Relaxed surfaces of Ca5Te3 (P4/nmm)

Miller indices refer to the conventional cell with roughly a = 4.5 Å, c = 28.4 Å. A slab's termination, or an adsorbate's site, needn't be the most stable one. Unless it was free, the lattice is the bulk crystal's, which may come from another functional.

A (001) slab (10 Ca and 6 Te atoms, net moment 0.2 μB), relaxed in r2SCAN+rVV10:
16
Lattice="4.4639 0 0 0 4.4639 0 0 0 40.252" pbc="T T F"
Te 3.348 3.348 7.438
Ca 1.116 1.116 7.659
Ca 3.348 3.348 10.639
Te 1.116 1.116 10.766
Te 3.348 3.348 13.833
Ca 1.116 1.116 13.955
Ca 3.348 3.348 16.942
Ca 1.116 1.116 19.082
Ca 3.348 3.348 21.17
Ca 1.116 1.116 23.31
Ca 3.348 3.348 26.297
Te 1.116 1.116 26.419
Te 3.348 3.348 29.486
Ca 1.116 1.116 29.613
Ca 3.348 3.348 32.593
Te 1.116 1.116 32.814
